Relaxed structures: Fd-3m Ge(111) on Fm-3m Be2C(111)

4 cells of Ge(111) on 7 of Be2C(111), with [01-1] along [2-31]; the film is strained by +1.1% and +1.1% in the plane and −0.5% along its normal. The learned potential PET-MAD placed the film on the substrate, for up to three pairs of terminations. DFT then relaxed up to 6 Å on each side of the interface, with the rest of the substrate held and the rest of the film rigid, and the same atoms of each slab alone.

The interface (Be112C56Ge56H4), relaxed in r2SCAN+rVV10:
228
Lattice="-1.5291 7.9457 0 -6.1166 -5.2971 0 0 0 56" pbc="T T F"
Be -6.116 -1.764 6.688
Be -3.058 -1.764 6.688
Be -4.587 0.885 6.688
Be -1.529 0.885 6.688
Be -6.116 3.534 6.688
Be -3.058 3.534 6.688
Be -1.529 6.182 6.688
C -6.115 -3.531 7.161
C -4.586 -0.882 7.161
C -1.528 -0.882 7.161
C -6.115 1.767 7.161
C -3.057 1.767 7.161
C -4.586 4.415 7.161
C -1.528 4.415 7.161
Be -6.116 -5.296 7.782
Be -4.586 -2.647 7.782
Be -6.115 0.002 7.782
Be -3.057 0.001 7.782
Be -4.586 2.65 7.782
Be -1.528 2.65 7.782
Be -3.057 5.299 7.782
Be -6.115 -3.53 9.037
Be -4.586 -0.882 9.037
Be -1.528 -0.882 9.037
Be -6.115 1.767 9.037
Be -3.057 1.767 9.037
Be -4.586 4.415 9.037
Be -1.528 4.415 9.037
C -4.587 -2.648 9.674
C -6.116 0.001 9.674
C -3.058 0.001 9.674
C 0 0.001 9.674
C -4.587 2.649 9.674
C -1.529 2.649 9.674
C -3.058 5.298 9.674
Be -6.116 -1.765 10.283
Be -3.058 -1.765 10.283
Be -4.587 0.883 10.283
Be -1.529 0.883 10.283
Be -6.116 3.532 10.283
Be -3.058 3.532 10.283
Be -1.529 6.181 10.283
Be -4.587 -2.649 11.525
Be -6.117 0 11.525
Be -3.058 0 11.525
Be 0 0 11.525
Be -4.587 2.649 11.525
Be -1.529 2.649 11.525
Be -3.058 5.297 11.525
C -6.117 -1.766 12.149
C -3.058 -1.766 12.149
C -4.587 0.883 12.149
C -1.529 0.883 12.149
C -6.117 3.531 12.149
C -3.058 3.531 12.149
C -1.529 6.18 12.149
Be -6.117 -3.531 12.773
Be -4.587 -0.883 12.773
Be -1.529 -0.883 12.773
Be -6.117 1.766 12.773
Be -3.058 1.766 12.773
Be -4.587 4.414 12.773
Be -1.529 4.414 12.773
Be -6.117 -1.766 14.022
Be -3.058 -1.766 14.022
Be -4.587 0.883 14.022
Be -1.529 0.883 14.022
Be -6.117 3.531 14.022
Be -3.058 3.531 14.022
Be -1.529 6.18 14.022
C -6.117 -3.531 14.646
C -4.587 -0.883 14.646
C -1.529 -0.883 14.646
C -6.117 1.766 14.646
C -3.058 1.766 14.646
C -4.587 4.414 14.646
C -1.529 4.414 14.646
Be -4.587 -2.649 15.27
Be -6.117 0 15.27
Be -3.058 0 15.27
Be 0 0 15.27
Be -4.587 2.649 15.27
Be -1.529 2.649 15.27
Be -3.058 5.297 15.27
Be -6.117 -3.531 16.519
Be -4.587 -0.883 16.519
Be -1.529 -0.883 16.519
Be -6.117 1.766 16.519
Be -3.058 1.766 16.519
Be -4.587 4.414 16.519
Be -1.529 4.414 16.519
C -4.587 -2.649 17.143
C -6.117 0 17.143
C -3.058 0 17.143
C 0 0 17.143
C -4.587 2.649 17.143
C -1.529 2.649 17.143
C -3.058 5.297 17.143
Be -6.117 -1.766 17.767
Be -3.058 -1.766 17.767
Be -4.587 0.883 17.767
Be -1.529 0.883 17.767
Be -6.117 3.531 17.767
Be -3.058 3.531 17.767
Be -1.529 6.18 17.767
Be -4.587 -2.649 19.016
Be -6.117 0 19.016
Be -3.058 0 19.016
Be 0 0 19.016
Be -4.587 2.649 19.016
Be -1.529 2.649 19.016
Be -3.058 5.297 19.016
C -6.117 -1.766 19.64
C -3.058 -1.766 19.64
C -4.587 0.883 19.64
C -1.529 0.883 19.64
C -6.117 3.531 19.64
C -3.058 3.531 19.64
C -1.529 6.18 19.64
Be -6.117 -3.531 20.264
Be -4.587 -0.883 20.264
Be -1.529 -0.883 20.264
Be -6.117 1.766 20.264
Be -3.058 1.766 20.264
Be -4.587 4.414 20.264
Be -1.529 4.414 20.264
Be -6.12 -1.768 21.527
Be -3.052 -1.782 21.515
Be -4.604 0.885 21.514
Be -1.519 0.898 21.514
Be -6.116 3.532 21.512
Be -3.059 3.535 21.525
Be -1.526 6.179 21.526
C -6.114 -3.521 22.118
C -6.128 1.761 22.118
C -4.577 4.407 22.116
C -1.529 4.415 22.134
C -4.567 -0.874 22.155
C -1.547 -0.868 22.155
C -3.062 1.743 22.151
Be -3.06 0.001 22.661
Be -4.566 -2.65 22.755
Be -6.117 -0.013 22.767
Be -0.011 0.017 22.754
Be -4.598 2.631 22.753
Be -1.544 2.653 22.77
Be -3.047 5.306 22.767
Be -6.106 -3.497 24.007
Be -6.149 1.76 24.008
Be -4.562 4.388 24.005
Be -4.629 -0.92 24.124
Be -1.485 -0.893 24.122
Be -3.069 1.818 24.116
Be -1.53 4.409 24.094
C -6.113 -5.266 24.608
C -4.557 -2.67 24.601
C -6.114 -0.013 24.631
C -4.618 2.634 24.599
C -1.545 2.65 24.621
C -3.047 5.312 24.628
C -3.06 0.001 24.973
Be -6.114 3.532 25.107
Be -3.05 -1.87 25.197
Be -4.678 0.926 25.194
Be -1.447 0.947 25.201
Be -6.142 -1.827 25.304
Be -3.097 3.575 25.302
Be -1.478 6.182 25.28
Ge -3.062 0.006 27.206
Ge -6.064 -2.492 27.507
Ge -7.006 1.271 27.542
Ge -3.697 3.889 27.511
Ge -3.726 -2.258 28.202
Ge -0.753 0.549 28.172
Ge -4.669 1.733 28.189
Ge -1.519 4.387 28.473
Ge -3.759 -2.176 30.675
Ge -0.784 0.493 30.658
Ge -4.599 1.741 30.671
Ge -1.514 4.435 30.885
Ge -5.308 -0.456 31.534
Ge -2.326 2.199 31.529
Ge -6.112 3.55 31.467
Ge -3.038 6.235 31.536
Ge -5.346 -0.437 33.978
Ge -2.288 2.212 33.978
Ge -6.111 3.536 33.978
Ge -3.052 6.185 33.978
Ge -6.11 -2.643 34.777
Ge -3.052 0.005 34.777
Ge -6.875 1.33 34.777
Ge -3.816 3.978 34.777
Ge -6.111 -2.644 37.229
Ge -3.052 0.005 37.229
Ge -6.875 1.329 37.229
Ge -3.817 3.978 37.229
Ge -3.816 -2.202 38.027
Ge -0.758 0.447 38.027
Ge -4.581 1.771 38.027
Ge -1.523 4.42 38.027
Ge -3.817 -2.202 40.48
Ge -0.759 0.446 40.48
Ge -4.581 1.771 40.48
Ge -1.523 4.419 40.48
Ge -5.345 -0.436 41.278
Ge -2.287 2.212 41.278
Ge -6.11 3.537 41.278
Ge -3.052 6.185 41.278
Ge -5.343 -0.438 43.728
Ge -2.284 2.21 43.728
Ge -6.107 3.535 43.728
Ge -3.049 6.183 43.728
Ge -6.107 -2.645 44.531
Ge -3.048 0.004 44.531
Ge -6.871 1.328 44.531
Ge -3.813 3.976 44.531
Ge -6.108 -2.651 46.977
Ge -3.05 -0.003 46.977
Ge -6.873 1.321 46.977
Ge -3.815 3.97 46.977
Ge -3.814 -2.209 47.737
Ge -0.756 0.439 47.737
Ge -4.579 1.763 47.737
Ge -1.52 4.412 47.737
H -3.813 -2.212 49.28
H -0.754 0.437 49.28
H -4.577 1.761 49.28
H -1.519 4.41 49.28

The strained slab of Fd-3m Ge(111) alone (Ge56H4), relaxed in r2SCAN+rVV10:
60
Lattice="-1.5291 7.9457 0 -6.1166 -5.2971 0 0 0 35.84" pbc="T T F"
Ge -6.278 -2.495 6.793
Ge -3.219 0.154 6.793
Ge -7.152 1.524 7.759
Ge -4.094 4.173 7.759
Ge -4.109 -1.908 7.914
Ge -1.051 0.741 7.914
Ge -4.708 1.792 8.027
Ge -1.649 4.441 8.027
Ge -3.779 -2.223 10.419
Ge -0.721 0.426 10.419
Ge -4.559 1.796 10.512
Ge -1.5 4.444 10.512
Ge -5.306 -0.441 11.275
Ge -2.248 2.208 11.275
Ge -6.102 3.545 11.29
Ge -3.044 6.193 11.29
Ge -5.351 -0.431 13.741
Ge -2.293 2.218 13.741
Ge -6.116 3.542 13.741
Ge -3.057 6.19 13.741
Ge -6.115 -2.638 14.539
Ge -3.057 0.011 14.539
Ge -6.88 1.335 14.539
Ge -3.821 3.984 14.539
Ge -6.116 -2.638 16.991
Ge -3.057 0.011 16.991
Ge -6.88 1.335 16.991
Ge -3.822 3.983 16.991
Ge -3.821 -2.196 17.79
Ge -0.763 0.452 17.79
Ge -4.586 1.777 17.79
Ge -1.528 4.425 17.79
Ge -3.822 -2.197 20.242
Ge -0.764 0.452 20.242
Ge -4.586 1.776 20.242
Ge -1.528 4.425 20.242
Ge -5.35 -0.43 21.04
Ge -2.292 2.218 21.04
Ge -6.115 3.542 21.04
Ge -3.057 6.191 21.04
Ge -5.348 -0.432 23.49
Ge -2.289 2.216 23.49
Ge -6.112 3.54 23.49
Ge -3.054 6.189 23.49
Ge -6.112 -2.639 24.293
Ge -3.053 0.009 24.293
Ge -6.876 1.334 24.293
Ge -3.818 3.982 24.293
Ge -6.113 -2.646 26.74
Ge -3.055 0.003 26.74
Ge -6.878 1.327 26.74
Ge -3.82 3.976 26.74
Ge -3.819 -2.204 27.5
Ge -0.761 0.445 27.5
Ge -4.583 1.769 27.5
Ge -1.525 4.418 27.5
H -3.818 -2.206 29.042
H -0.759 0.442 29.042
H -4.582 1.767 29.042
H -1.524 4.415 29.042
